Relaxed structures from a DFT study of C on S's site in free-standing monolayer MoSSe (Janus 2H)

They can include metastable forms and reference structures, such as a clean host or a free molecule. Learned potentials proposed many of the starting structures, and made any amorphous part.

A slab (CMo36S35Se36, charge -2), relaxed in r2SCAN+rVV10:
108
Lattice="19.4219 0 0 -9.7109 16.8198 0 0 0 19" pbc="T T F"
Se 0 1.87 7.758
Se 3.239 1.871 7.975
Se 6.476 1.862 8.012
Se 9.713 1.863 8.027
Se 12.95 1.862 8.016
Se 16.185 1.871 7.98
Se -1.621 4.672 7.977
Se 1.623 4.673 7.975
Se 4.861 4.674 8.006
Se 8.095 4.668 8.023
Se 11.33 4.668 8.024
Se 14.563 4.673 8.009
Se -3.231 7.478 8.013
Se 0.001 7.472 8.009
Se 3.233 7.479 8.012
Se 6.472 7.478 8.023
Se 9.712 7.475 8.028
Se 12.951 7.477 8.024
Se -4.851 10.281 8.026
Se -1.615 10.28 8.026
Se 1.617 10.281 8.027
Se 4.852 10.282 8.027
Se 8.089 10.28 8.024
Se 11.333 10.279 8.024
Se -6.469 13.085 8.013
Se -3.234 13.084 8.026
Se 0.002 13.082 8.031
Se 3.237 13.084 8.029
Se 6.47 13.085 8.016
Se 9.711 13.077 8.009
Se -8.097 15.884 7.979
Se -4.86 15.887 8.01
Se -1.617 15.882 8.027
Se 1.621 15.882 8.029
Se 4.862 15.888 8.014
Se 8.097 15.883 7.982
Mo 0.001 0.124 9.634
Mo -1.515 2.745 9.63
Mo 1.518 2.746 9.627
Mo 3.224 0.007 9.679
Mo 6.469 -0.002 9.707
Mo 12.955 -0.001 9.712
Mo 16.199 0.008 9.684
Mo 4.859 2.81 9.688
Mo 8.089 2.796 9.711
Mo 11.335 2.796 9.713
Mo 14.565 2.81 9.693
Mo 0.001 5.593 9.678
Mo 3.245 5.606 9.688
Mo 6.473 5.605 9.706
Mo 9.712 5.602 9.714
Mo 12.951 5.605 9.708
Mo 16.179 5.605 9.691
Mo -4.847 8.409 9.711
Mo -1.614 8.405 9.708
Mo 1.615 8.405 9.708
Mo 4.848 8.41 9.711
Mo 8.09 8.411 9.714
Mo 11.334 8.411 9.714
Mo -6.469 11.22 9.711
Mo -3.234 11.215 9.716
Mo 0.001 11.213 9.718
Mo 3.235 11.214 9.718
Mo 6.471 11.22 9.713
Mo 9.712 11.214 9.708
Mo -4.857 14.022 9.708
Mo -1.618 14.016 9.718
Mo 1.619 14.016 9.72
Mo 4.859 14.022 9.712
Mo 8.099 14.009 9.693
Mo 11.325 14.009 9.691
Mo 0.001 16.816 9.717
C 0.002 1.872 10.616
S 3.178 1.887 11.186
S 6.456 1.867 11.228
S 9.711 1.866 11.236
S 12.967 1.868 11.232
S 16.247 1.887 11.191
S -1.6 4.613 11.188
S 1.604 4.612 11.187
S 4.845 4.665 11.216
S 8.088 4.667 11.232
S 11.335 4.667 11.233
S 14.579 4.667 11.22
S 0.001 7.447 11.22
S -3.226 7.461 11.23
S 3.228 7.46 11.229
S 6.468 7.473 11.232
S 9.712 7.475 11.234
S 12.956 7.474 11.233
S -4.852 10.28 11.235
S -1.616 10.272 11.237
S 1.617 10.271 11.237
S 4.854 10.279 11.237
S 8.092 10.284 11.233
S 11.333 10.284 11.233
S -6.48 13.098 11.23
S -3.241 13.087 11.237
S 0 13.081 11.242
S 3.242 13.086 11.239
S 6.483 13.097 11.233
S 9.713 13.093 11.22
S -8.137 15.929 11.189
S -4.88 15.9 11.22
S -1.625 15.887 11.237
S 1.626 15.887 11.239
S 4.882 15.9 11.225
S 8.14 15.929 11.191

A slab (CMo36S35Se36, charge -2, net moment 2 μB), relaxed in r2SCAN+rVV10:
108
Lattice="19.4219 0 0 -9.7109 16.8198 0 0 0 19" pbc="T T F"
Se 0.001 1.868 7.778
Se 3.252 1.863 7.951
Se 6.48 1.865 7.999
Se 9.712 1.868 8.012
Se 12.943 1.866 7.998
Se 16.171 1.863 7.951
Se -1.62 4.687 7.951
Se 1.621 4.687 7.952
Se 4.858 4.673 7.993
Se 8.094 4.671 8.012
Se 11.329 4.671 8.012
Se 14.565 4.673 7.993
Se -3.237 7.481 7.998
Se 0.001 7.486 7.987
Se 3.238 7.481 7.998
Se 6.474 7.476 8.013
Se 9.711 7.475 8.018
Se 12.948 7.476 8.012
Se -4.854 10.278 8.012
Se -1.618 10.282 8.008
Se 1.619 10.282 8.008
Se 4.855 10.279 8.012
Se 8.091 10.278 8.013
Se 11.331 10.278 8.013
Se -6.469 13.079 7.999
Se -3.233 13.08 8.009
Se 0 13.082 8.011
Se 3.234 13.08 8.009
Se 6.469 13.079 7.999
Se 9.711 13.08 7.994
Se -8.081 15.876 7.953
Se -4.846 15.88 7.987
Se -1.615 15.883 8.008
Se 1.616 15.883 8.008
Se 4.847 15.88 7.987
Se 8.082 15.875 7.954
Mo 0 0.077 9.594
Mo -1.554 2.765 9.592
Mo 1.554 2.765 9.593
Mo 3.233 0.004 9.654
Mo 6.47 -0.002 9.688
Mo 9.712 -0.001 9.697
Mo 12.952 -0.001 9.688
Mo 16.189 0.004 9.653
Mo 4.846 2.799 9.668
Mo 8.088 2.8 9.698
Mo 11.335 2.8 9.697
Mo 14.577 2.799 9.667
Mo -3.228 5.601 9.669
Mo 0 5.601 9.652
Mo 3.229 5.601 9.67
Mo 6.47 5.603 9.695
Mo 9.711 5.604 9.701
Mo 12.953 5.603 9.695
Mo -4.849 8.406 9.696
Mo -1.617 8.406 9.688
Mo 1.617 8.406 9.688
Mo 4.85 8.407 9.696
Mo 8.091 8.41 9.704
Mo 11.332 8.41 9.703
Mo -6.472 11.218 9.698
Mo -3.235 11.213 9.699
Mo 0 11.213 9.697
Mo 3.236 11.213 9.7
Mo 6.472 11.218 9.698
Mo 9.712 11.219 9.693
Mo -8.093 14.025 9.671
Mo -4.856 14.02 9.687
Mo -1.618 14.016 9.699
Mo 1.618 14.016 9.699
Mo 4.857 14.02 9.687
Mo 8.094 14.025 9.671
C 0 1.868 10.546
S 3.176 1.874 11.162
S 6.452 1.867 11.206
S 9.712 1.867 11.217
S 12.97 1.868 11.206
S 16.247 1.874 11.161
S -1.59 4.617 11.161
S 1.59 4.617 11.161
S 4.836 4.658 11.197
S 8.087 4.669 11.218
S 11.335 4.669 11.218
S 14.588 4.658 11.196
S -3.226 7.458 11.207
S 0 7.452 11.196
S 3.226 7.459 11.208
S 6.466 7.471 11.217
S 9.712 7.473 11.222
S 12.956 7.471 11.217
S -4.853 10.277 11.218
S -1.616 10.272 11.215
S 1.616 10.272 11.215
S 4.855 10.277 11.218
S 8.094 10.287 11.218
S 11.329 10.287 11.218
S -6.481 13.101 11.207
S -3.242 13.087 11.215
S 0.001 13.08 11.219
S 3.243 13.087 11.215
S 6.481 13.101 11.207
S 9.712 13.104 11.198
S -8.127 15.937 11.162
S -4.874 15.895 11.197
S -1.623 15.888 11.215
S 1.624 15.888 11.215
S 4.875 15.895 11.197
S 8.127 15.937 11.162

A slab (CMo36S35Se36, charge -2), relaxed in HSE06:
108
Lattice="19.289 0 0 -9.6445 16.7047 0 0 0 19" pbc="T T F"
Se 0 1.856 7.768
Se 3.215 1.859 7.985
Se 6.429 1.851 8.02
Se 9.644 1.852 8.032
Se 12.86 1.851 8.02
Se 16.074 1.858 7.984
Se -1.609 4.64 7.984
Se 1.61 4.639 7.985
Se 4.828 4.644 8.014
Se 8.039 4.637 8.03
Se 11.251 4.637 8.03
Se 14.461 4.643 8.014
Se -3.21 7.426 8.02
Se 0 7.42 8.017
Se 3.211 7.426 8.02
Se 6.428 7.427 8.03
Se 9.645 7.424 8.034
Se 12.862 7.427 8.03
Se -4.818 10.211 8.032
Se -1.605 10.209 8.033
Se 1.605 10.209 8.033
Se 4.819 10.211 8.032
Se 8.034 10.208 8.03
Se 11.256 10.208 8.03
Se -6.426 12.995 8.02
Se -3.213 12.994 8.034
Se 0 12.993 8.036
Se 3.213 12.994 8.033
Se 6.426 12.995 8.02
Se 9.645 12.985 8.014
Se -8.04 15.776 7.985
Se -4.827 15.779 8.018
Se -1.608 15.775 8.034
Se 1.608 15.774 8.033
Se 4.827 15.779 8.017
Se 8.04 15.775 7.985
Mo 0 0.12 9.629
Mo -1.507 2.726 9.626
Mo 1.504 2.724 9.628
Mo 3.202 0.007 9.68
Mo 6.423 -0.001 9.707
Mo 12.866 -0.001 9.707
Mo 16.086 0.007 9.679
Mo 4.825 2.794 9.689
Mo 8.033 2.778 9.71
Mo 11.256 2.778 9.709
Mo 14.464 2.793 9.689
Mo 0 5.554 9.679
Mo 3.225 5.566 9.689
Mo 6.43 5.568 9.706
Mo 9.645 5.565 9.712
Mo 12.86 5.568 9.705
Mo 16.065 5.566 9.689
Mo -1.603 8.347 9.707
Mo 1.604 8.347 9.707
Mo -4.815 8.352 9.709
Mo 4.815 8.352 9.709
Mo 8.035 8.354 9.712
Mo 11.255 8.354 9.712
Mo -6.426 11.143 9.71
Mo -3.213 11.138 9.715
Mo 0 11.136 9.716
Mo 3.213 11.138 9.714
Mo 6.426 11.143 9.709
Mo 9.645 11.136 9.706
Mo -4.825 13.926 9.707
Mo -1.608 13.921 9.716
Mo 1.608 13.921 9.716
Mo 4.825 13.926 9.707
Mo 8.044 13.912 9.689
Mo 11.245 13.912 9.689
Mo 0 16.702 9.714
C -0.001 1.856 10.611
S 3.154 1.875 11.18
S 6.412 1.856 11.221
S 9.645 1.854 11.226
S 12.878 1.856 11.22
S 16.135 1.873 11.18
S -1.592 4.579 11.18
S 1.593 4.579 11.18
S 4.813 4.635 11.21
S 8.033 4.636 11.224
S 11.257 4.635 11.224
S 14.477 4.634 11.209
S -3.205 7.408 11.22
S 0 7.395 11.213
S 3.206 7.409 11.22
S 6.424 7.423 11.224
S 9.645 7.424 11.225
S 12.866 7.422 11.224
S -4.821 10.209 11.227
S -1.606 10.201 11.228
S 1.606 10.201 11.228
S 4.821 10.209 11.226
S 8.035 10.214 11.224
S 11.254 10.214 11.224
S -6.439 13.008 11.221
S -3.22 12.997 11.228
S 0 12.993 11.232
S 3.22 12.997 11.228
S 6.439 13.008 11.221
S 9.645 13.002 11.21
S -8.083 15.82 11.181
S -4.848 15.791 11.213
S -1.614 15.779 11.228
S 1.614 15.779 11.228
S 4.847 15.791 11.213
S 8.083 15.82 11.18

A slab (CMo36S35Se36, charge +2), relaxed in HSE06:
108
Lattice="19.289 0 0 -9.6445 16.7047 0 0 0 19" pbc="T T F"
Se 0.018 1.87 7.912
Se 3.236 1.873 7.927
Se 6.437 1.862 7.94
Se 9.643 1.86 7.933
Se 12.849 1.864 7.929
Se 16.054 1.865 7.911
Se 8.029 4.64 7.942
Se 11.235 4.64 7.927
Se -1.632 4.703 7.854
Se 1.633 4.654 7.922
Se 14.444 4.652 7.912
Se 0.007 7.441 7.912
Se 3.225 7.429 7.937
Se 6.426 7.416 7.94
Se 9.633 7.416 7.927
Se 12.844 7.425 7.913
Se -3.23 7.45 7.899
Se -4.822 10.208 7.903
Se -1.602 10.219 7.905
Se 1.617 10.214 7.922
Se 4.825 10.204 7.93
Se 8.029 10.192 7.924
Se 11.246 10.193 7.911
Se -6.413 12.966 7.898
Se -3.203 12.993 7.906
Se 0.011 12.999 7.918
Se 3.223 12.995 7.927
Se 6.429 12.978 7.925
Se 9.644 12.965 7.908
Se -7.992 15.723 7.851
Se -4.803 15.775 7.912
Se -1.598 15.783 7.924
Se 1.614 15.784 7.929
Se 4.819 15.776 7.927
Se 8.029 15.752 7.902
Se 4.82 4.638 7.955
Mo 6.434 0 9.611
Mo 9.65 0.004 9.614
Mo 12.869 0.01 9.613
Mo 16.078 0 9.609
Mo 1.633 2.808 9.613
Mo 4.826 2.771 9.637
Mo 8.042 2.784 9.627
Mo 11.249 2.788 9.617
Mo 14.466 2.797 9.605
Mo -1.645 2.889 9.563
Mo -0.03 5.562 9.579
Mo 3.208 5.58 9.635
Mo 6.425 5.566 9.634
Mo 9.639 5.569 9.619
Mo 12.849 5.574 9.603
Mo 16.054 5.59 9.582
Mo 8.035 8.347 9.617
Mo 11.245 8.348 9.603
Mo -1.613 8.361 9.588
Mo 1.609 8.357 9.609
Mo 4.825 8.356 9.624
Mo 14.458 8.358 9.591
Mo -3.214 11.137 9.59
Mo 0.002 11.14 9.599
Mo 3.221 11.139 9.612
Mo 6.432 11.131 9.613
Mo 9.644 11.124 9.6
Mo 12.86 11.126 9.59
Mo -4.818 13.912 9.588
Mo -1.603 13.921 9.6
Mo 1.614 13.924 9.609
Mo 4.836 13.923 9.611
Mo 8.047 13.912 9.599
Mo 11.261 13.892 9.578
Mo -9.58 16.613 9.555
Mo -6.45 16.679 9.581
C -0.147 1.76 10.176
S 3.184 1.83 11.102
S 6.443 1.843 11.14
S 9.651 1.854 11.139
S 12.865 1.869 11.132
S 16.098 1.875 11.114
S 1.571 4.633 11.105
S 4.819 4.639 11.149
S 8.041 4.64 11.145
S 11.251 4.645 11.132
S -1.626 4.668 11.123
S 14.459 4.662 11.117
S -3.222 7.44 11.105
S -0.014 7.419 11.105
S 3.21 7.444 11.137
S 6.431 7.428 11.143
S 9.646 7.425 11.133
S 12.857 7.431 11.118
S -4.822 10.209 11.109
S -1.61 10.211 11.11
S 1.604 10.215 11.122
S 4.824 10.215 11.136
S 8.041 10.205 11.129
S 11.255 10.203 11.116
S -6.422 12.978 11.104
S -3.215 12.989 11.11
S 0.001 12.993 11.12
S 3.223 12.997 11.127
S 6.444 12.99 11.128
S 9.659 12.975 11.112
S -8.026 15.745 11.119
S -4.834 15.766 11.106
S -1.604 15.77 11.125
S 1.616 15.78 11.129
S 4.834 15.782 11.127
S 8.066 15.782 11.113

A slab (CMo36S35Se36, charge +1, net moment 1 μB), relaxed in HSE06:
108
Lattice="19.289 0 0 -9.6445 16.7047 0 0 0 19" pbc="T T F"
Se 0.009 1.862 7.848
Se 3.243 1.856 7.915
Se 6.442 1.858 7.944
Se 9.645 1.859 7.949
Se 12.848 1.859 7.943
Se 16.048 1.854 7.915
Se 4.824 4.641 7.949
Se 11.244 4.64 7.947
Se 14.456 4.646 7.933
Se -1.62 4.689 7.885
Se 1.622 4.667 7.912
Se -3.224 7.443 7.927
Se 0.004 7.446 7.925
Se 3.223 7.434 7.943
Se 9.64 7.421 7.949
Se 12.851 7.424 7.94
Se -4.823 10.208 7.934
Se -1.605 10.217 7.932
Se 1.613 10.215 7.94
Se 4.825 10.207 7.947
Se 8.034 10.2 7.946
Se 11.249 10.2 7.939
Se -6.418 12.974 7.926
Se -3.205 12.99 7.932
Se 0.006 12.996 7.94
Se 3.216 12.992 7.944
Se 6.426 12.981 7.941
Se 9.644 12.979 7.931
Se -8 15.741 7.884
Se -4.801 15.769 7.925
Se -1.599 15.778 7.941
Se 1.607 15.779 7.944
Se 4.81 15.77 7.935
Se 8.02 15.754 7.912
Se 8.035 4.641 7.953
Se 6.43 7.421 7.952
Mo 6.434 -0.001 9.622
Mo 9.647 0.001 9.63
Mo 12.862 0.003 9.626
Mo -1.614 2.827 9.559
Mo 1.612 2.791 9.572
Mo 4.823 2.774 9.623
Mo 8.039 2.784 9.635
Mo 11.251 2.786 9.632
Mo 14.47 2.784 9.615
Mo -3.219 5.58 9.602
Mo -0.015 5.574 9.592
Mo 3.207 5.574 9.622
Mo 6.425 5.565 9.637
Mo 9.642 5.568 9.635
Mo 12.857 5.569 9.625
Mo 8.036 8.35 9.634
Mo -4.825 8.355 9.619
Mo -1.609 8.359 9.611
Mo 1.609 8.356 9.621
Mo 4.823 8.354 9.633
Mo 11.249 8.35 9.628
Mo -6.429 11.132 9.618
Mo -3.214 11.137 9.617
Mo 0.002 11.139 9.621
Mo 3.218 11.138 9.628
Mo 6.431 11.134 9.63
Mo 9.644 11.133 9.623
Mo -8.03 13.911 9.601
Mo -4.818 13.915 9.611
Mo -1.604 13.92 9.622
Mo 1.611 13.922 9.627
Mo 4.827 13.921 9.624
Mo 8.039 13.922 9.613
Mo -9.614 16.676 9.556
Mo -6.431 16.687 9.593
Mo 6.425 16.701 9.611
C -0.079 1.805 10.294
S 3.18 1.839 11.101
S 6.429 1.849 11.143
S 12.868 1.86 11.142
S 16.106 1.86 11.115
S -1.604 4.639 11.116
S 1.576 4.621 11.103
S 4.81 4.634 11.144
S 11.254 4.642 11.148
S 14.474 4.646 11.132
S -3.213 7.428 11.128
S -0.006 7.42 11.123
S 3.209 7.427 11.142
S 9.645 7.425 11.15
S 12.861 7.425 11.141
S -4.821 10.209 11.136
S -1.608 10.209 11.134
S 1.606 10.21 11.14
S 4.823 10.211 11.149
S 8.04 10.209 11.147
S 11.253 10.209 11.14
S -6.427 12.991 11.127
S -3.215 12.992 11.134
S 0.001 12.993 11.14
S 3.219 12.995 11.143
S 6.438 12.997 11.141
S 9.652 12.995 11.13
S -8.038 15.78 11.115
S -4.828 15.772 11.124
S -1.607 15.774 11.141
S 1.612 15.778 11.144
S 4.828 15.779 11.137
S 8.056 15.799 11.115
S 9.647 1.855 11.15
S 8.035 4.639 11.152
S 6.428 7.423 11.152

A slab (CMo36S35Se36), relaxed in HSE06:
108
Lattice="19.289 0 0 -9.6445 16.7047 0 0 0 19" pbc="T T F"
Se 0 1.856 7.819
Se 3.248 1.846 7.923
Se 16.041 1.846 7.923
Se -1.615 4.674 7.923
Se 1.615 4.674 7.923
Se -8.012 15.753 7.923
Se 8.012 15.753 7.923
Se 6.444 1.854 7.967
Se 9.645 1.857 7.979
Se 12.846 1.854 7.967
Se 4.827 4.643 7.965
Se 8.039 4.641 7.98
Se 11.25 4.641 7.98
Se 14.462 4.643 7.966
Se -3.22 7.437 7.967
Se 0 7.445 7.956
Se 3.22 7.437 7.967
Se 6.432 7.425 7.98
Se 9.645 7.424 7.985
Se 12.857 7.425 7.98
Se -4.823 10.208 7.979
Se -1.608 10.215 7.973
Se 1.608 10.215 7.973
Se 4.823 10.208 7.979
Se 8.037 10.206 7.98
Se 11.252 10.206 7.98
Se -6.421 12.982 7.968
Se -3.21 12.988 7.973
Se 0 12.992 7.975
Se 3.21 12.988 7.973
Se 6.421 12.982 7.967
Se 9.645 12.987 7.966
Se -4.804 15.766 7.956
Se -1.601 15.774 7.973
Se 1.601 15.774 7.973
Se 4.804 15.766 7.956
Mo 0 0.013 9.561
Mo 6.432 -0.002 9.649
Mo 12.857 -0.002 9.649
Mo -1.595 2.777 9.56
Mo 1.596 2.777 9.561
Mo 4.819 2.775 9.634
Mo 14.471 2.775 9.634
Mo -3.205 5.569 9.634
Mo 0 5.572 9.619
Mo 3.205 5.569 9.634
Mo -1.607 8.355 9.649
Mo 1.608 8.355 9.649
Mo -8.031 13.928 9.634
Mo -4.82 13.919 9.649
Mo 4.82 13.919 9.649
Mo 8.031 13.928 9.634
Mo -6.426 16.703 9.619
Mo 6.426 16.703 9.619
Mo 9.645 -0.001 9.659
Mo 8.036 2.783 9.66
Mo 11.253 2.783 9.66
Mo 6.427 5.566 9.658
Mo 9.645 5.567 9.665
Mo 12.863 5.566 9.658
Mo -4.821 8.352 9.66
Mo 4.821 8.352 9.66
Mo 8.037 8.353 9.665
Mo 11.253 8.353 9.665
Mo -6.43 11.137 9.66
Mo -3.214 11.137 9.659
Mo 0 11.137 9.657
Mo 3.214 11.137 9.659
Mo 6.43 11.137 9.66
Mo 9.645 11.14 9.658
Mo -1.607 13.92 9.657
Mo 1.607 13.92 9.657
C 0 1.856 10.374
S 3.173 1.851 11.125
S 16.116 1.851 11.124
S -1.582 4.606 11.124
S 1.583 4.607 11.124
S -8.054 15.815 11.124
S 8.054 15.815 11.124
S 6.418 1.853 11.165
S 9.645 1.855 11.176
S 12.872 1.853 11.165
S 4.805 4.63 11.157
S 8.032 4.638 11.177
S 11.257 4.638 11.177
S 14.484 4.63 11.157
S -3.206 7.415 11.165
S 0 7.414 11.154
S 3.206 7.415 11.165
S 6.425 7.421 11.177
S 9.645 7.424 11.181
S 12.864 7.421 11.177
S -4.821 10.209 11.176
S -1.606 10.206 11.172
S 1.606 10.206 11.172
S 4.821 10.209 11.176
S 8.038 10.214 11.177
S 11.251 10.214 11.177
S -6.433 13.004 11.165
S -3.216 12.995 11.172
S 0 12.992 11.174
S 3.217 12.995 11.172
S 6.433 13.004 11.165
S 9.645 13.012 11.157
S -4.831 15.782 11.155
S -1.61 15.777 11.172
S 1.611 15.777 11.172
S 4.831 15.782 11.154

A slab (CMo36S35Se36, charge -1, net moment 1 μB), relaxed in HSE06:
108
Lattice="19.289 0 0 -9.6445 16.7047 0 0 0 19" pbc="T T F"
Se 0 1.856 7.793
Se 3.23 1.85 7.952
Se 6.435 1.853 7.996
Se 9.645 1.855 8.009
Se 12.855 1.853 7.996
Se 16.06 1.85 7.952
Se 4.825 4.642 7.991
Se 8.038 4.639 8.009
Se 11.251 4.639 8.009
Se 14.464 4.642 7.991
Se -1.61 4.656 7.952
Se 1.61 4.655 7.952
Se -3.215 7.43 7.996
Se 0 7.434 7.986
Se 3.215 7.43 7.996
Se 6.43 7.426 8.009
Se 9.645 7.424 8.013
Se 12.86 7.426 8.009
Se -4.821 10.209 8.009
Se -1.607 10.212 8.005
Se 1.607 10.212 8.005
Se 4.821 10.209 8.009
Se 8.036 10.208 8.009
Se 11.253 10.208 8.009
Se -6.425 12.99 7.997
Se -3.212 12.991 8.005
Se 0 12.992 8.008
Se 3.212 12.991 8.005
Se 6.425 12.989 7.996
Se 9.645 12.989 7.991
Se -8.025 15.767 7.952
Se -4.814 15.772 7.986
Se -1.604 15.775 8.005
Se 1.604 15.775 8.005
Se 4.813 15.771 7.986
Se 8.025 15.766 7.952
Mo 3.211 0.002 9.647
Mo 16.078 0.002 9.646
Mo 0 0.069 9.588
Mo -1.548 2.75 9.587
Mo 1.547 2.749 9.588
Mo 0 5.564 9.646
Mo 6.427 -0.001 9.679
Mo 9.645 -0.002 9.689
Mo 12.862 -0.001 9.679
Mo 4.815 2.782 9.661
Mo 8.034 2.781 9.687
Mo 11.256 2.781 9.687
Mo 14.475 2.782 9.661
Mo -3.209 5.562 9.661
Mo 3.21 5.563 9.661
Mo 6.426 5.566 9.685
Mo 9.645 5.566 9.692
Mo 12.863 5.566 9.685
Mo -4.818 8.35 9.687
Mo -1.605 8.351 9.679
Mo 1.605 8.351 9.679
Mo 4.818 8.351 9.687
Mo 8.035 8.353 9.692
Mo 11.254 8.353 9.692
Mo -6.429 11.141 9.687
Mo -3.213 11.137 9.689
Mo 0 11.136 9.688
Mo 3.214 11.137 9.689
Mo 6.429 11.141 9.687
Mo 9.645 11.141 9.685
Mo -8.039 13.928 9.661
Mo -4.823 13.923 9.679
Mo -1.607 13.92 9.689
Mo 1.607 13.92 9.688
Mo 4.823 13.923 9.679
Mo 8.039 13.928 9.661
C 0 1.856 10.542
S 3.156 1.86 11.151
S 6.41 1.855 11.193
S 9.645 1.855 11.203
S 12.879 1.854 11.193
S 16.134 1.859 11.151
S -1.581 4.587 11.151
S 1.581 4.587 11.151
S 4.804 4.63 11.185
S 8.031 4.636 11.203
S 11.258 4.636 11.203
S 14.485 4.63 11.185
S -3.204 7.408 11.193
S 0 7.404 11.184
S 3.204 7.408 11.193
S 6.424 7.421 11.203
S 9.645 7.424 11.207
S 12.866 7.421 11.203
S -4.821 10.209 11.203
S -1.606 10.203 11.201
S 1.606 10.203 11.201
S 4.821 10.209 11.203
S 8.037 10.215 11.203
S 11.252 10.215 11.203
S -6.438 13.01 11.193
S -3.219 12.996 11.201
S 0 12.992 11.204
S 3.219 12.996 11.201
S 6.438 13.01 11.193
S 9.645 13.013 11.185
S -8.07 15.826 11.151
S -4.84 15.787 11.184
S -1.613 15.778 11.201
S 1.613 15.778 11.201
S 4.84 15.787 11.184
S 8.07 15.826 11.151

A slab (CMo36S35Se36, charge +2), relaxed in rev-vdW-DF2:
108
Lattice="19.416 0 0 -9.708 16.8147 0 0 0 19" pbc="T T F"
Se 0 1.891 7.82
Se 3.246 1.878 7.918
Se 6.476 1.875 7.933
Se 9.707 1.871 7.925
Se 12.939 1.875 7.933
Se 16.169 1.877 7.917
Se -1.636 4.703 7.876
Se 1.637 4.704 7.875
Se 4.863 4.671 7.929
Se 8.093 4.667 7.93
Se 11.323 4.667 7.931
Se 14.553 4.671 7.929
Se -3.246 7.482 7.913
Se 0 7.489 7.899
Se 3.247 7.482 7.912
Se 6.479 7.468 7.918
Se 9.708 7.463 7.917
Se 12.938 7.468 7.919
Se -4.856 10.272 7.905
Se -1.621 10.281 7.901
Se 1.621 10.281 7.901
Se 4.856 10.272 7.904
Se 8.089 10.262 7.906
Se 11.327 10.262 7.907
Se -6.464 13.063 7.899
Se -3.232 13.079 7.906
Se -0.001 13.083 7.905
Se 3.231 13.078 7.906
Se 6.463 13.063 7.898
Se 9.708 13.062 7.895
Se -8.058 15.857 7.87
Se -4.837 15.879 7.907
Se -1.617 15.887 7.919
Se 1.615 15.887 7.918
Se 4.835 15.878 7.906
Se 8.057 15.857 7.869
Mo 6.47 0.003 9.63
Mo 9.708 0.002 9.631
Mo 12.944 0.003 9.63
Mo 4.841 2.794 9.642
Mo 8.098 2.801 9.642
Mo 11.317 2.801 9.643
Mo 14.574 2.793 9.641
Mo -1.599 2.852 9.592
Mo 1.597 2.855 9.594
Mo 0.001 5.595 9.589
Mo 3.242 5.61 9.624
Mo 6.474 5.609 9.636
Mo 9.708 5.606 9.638
Mo 12.942 5.608 9.637
Mo 16.175 5.609 9.624
Mo -1.617 8.415 9.613
Mo 1.618 8.415 9.612
Mo 4.859 8.412 9.622
Mo 8.095 8.404 9.625
Mo 11.32 8.403 9.625
Mo 14.557 8.412 9.623
Mo -3.24 11.209 9.614
Mo 0 11.212 9.61
Mo 3.24 11.209 9.613
Mo 6.473 11.206 9.613
Mo 9.708 11.202 9.611
Mo 12.943 11.206 9.614
Mo -4.858 14.008 9.613
Mo -1.615 14.012 9.62
Mo 1.615 14.011 9.619
Mo 4.857 14.008 9.612
Mo 8.089 14.008 9.596
Mo 11.326 14.008 9.597
Mo -6.471 16.799 9.611
Mo 6.47 16.798 9.609
Mo 9.706 16.773 9.555
C 0.001 1.768 10.321
S 3.186 1.861 11.13
S 16.229 1.859 11.13
S -1.6 4.67 11.141
S 1.601 4.672 11.142
S -3.232 7.487 11.148
S 0.001 7.46 11.139
S 3.233 7.488 11.148
S -1.617 10.28 11.147
S 1.617 10.28 11.147
S -6.479 13.077 11.144
S 3.237 13.077 11.15
S 6.478 13.077 11.144
S 9.707 13.072 11.137
S -8.102 15.883 11.136
S 8.1 15.882 11.136
S 6.474 1.866 11.17
S 9.707 1.861 11.18
S 12.942 1.866 11.169
S 4.852 4.679 11.167
S 8.091 4.671 11.175
S 11.324 4.671 11.175
S 14.564 4.677 11.167
S 6.475 7.481 11.164
S 9.707 7.476 11.17
S 12.941 7.481 11.165
S -4.856 10.281 11.155
S 4.856 10.281 11.154
S 8.089 10.277 11.153
S 11.326 10.277 11.154
S -3.237 13.077 11.15
S 0 13.072 11.154
S -4.861 15.87 11.153
S -1.62 15.875 11.161
S 1.619 15.874 11.161
S 4.86 15.87 11.153
